Relaxed point defects in Ta4BTe8 (Pbam)

Each is one defect in a periodic cell, named by the atoms that it adds and removes. Nearby atoms may have rearranged, and its site needn't be the most stable one. Unless it was free, the lattice is the bulk crystal's, which may come from another functional.

One interstitial P atom (B6PTa24Te48), relaxed in r2SCAN+rVV10 with the lattice free:
79
Lattice="-0.0015 0.0021 10.7835 11.6954 -0.0113 10.7811 -0.0216 16.7346 21.5705" pbc="T T T"
B 0.044 0.012 3.61
Ta 1.824 1.31 3.624
Te 1.01 3.263 5.41
B 0.021 0.007 7.198
Ta 1.829 1.289 7.191
Te 1.036 3.249 8.989
Te 8.277 0.039 9.055
B 0.04 0.008 10.798
Ta 1.825 1.302 10.788
Te 3.468 5.524 10.802
Te 4.354 2.891 10.942
Te 6.387 0.219 12.587
Ta 10.897 1.194 12.597
Te 1.04 3.264 12.595
Te 9.321 2.824 14.37
Te 4.346 2.897 14.359
Te 3.472 5.537 14.395
Te 8.279 0.072 16.117
Ta 10.875 1.193 16.176
Te 6.886 5.145 16.192
Ta 5.019 7.185 16.199
Te 2.407 8.284 16.204
Te 4.343 2.875 17.868
Te 9.335 2.841 17.992
Te 3.497 5.508 17.983
Ta 7.67 7.094 18.003
B 5.871 8.374 17.994
Ta 4.065 9.655 17.99
Te 1.557 11.24 18.003
Te 10.167 5.487 18.141
Ta 10.876 1.183 19.781
Te 6.843 5.136 19.79
Ta 5.007 7.185 19.787
Te 2.402 8.282 19.774
Te 9.312 8.469 19.803
Ta 6.713 9.578 19.791
Te 4.869 11.618 19.78
Te 1.538 11.233 21.426
Te 9.312 2.805 21.586
Te 10.136 5.466 21.581
Ta 7.65 7.09 21.583
B 5.851 8.383 21.58
Ta 4.045 9.658 21.567
Te 2.371 13.871 21.568
Te 6.837 5.142 23.373
Ta 4.993 7.194 23.368
Te 2.391 8.322 23.378
Te 9.31 8.453 23.367
Ta 6.71 9.573 23.369
Te 4.817 11.599 23.381
Ta 0.838 15.519 23.389
Te 10.15 5.474 25.03
Te 7.354 13.935 24.996
Ta 7.66 7.091 25.161
B 5.859 8.376 25.173
Ta 4.05 9.65 25.19
Te 8.219 11.236 25.171
Te 2.377 13.866 25.193
Te 1.539 11.229 25.317
Te 9.317 8.436 26.968
Ta 6.718 9.567 26.982
Te 4.864 11.605 26.977
Ta 0.855 15.549 26.974
Te 3.462 16.662 26.963
Te 7.356 13.881 28.614
Te 8.222 11.246 28.765
Te 2.386 13.896 28.774
Te 10.656 13.488 30.552
Ta 0.845 15.548 30.567
Te 3.456 16.677 30.574
Te 8.199 11.273 32.381
Ta 9.929 15.431 32.411
Te 7.326 13.977 32.692
Te 10.737 13.429 34.168
Te 3.337 16.635 34.172
P 8.768 16.683 34.173
Ta 9.938 15.434 35.928
Te 10.69 13.486 37.768
Ta 9.886 15.463 39.541
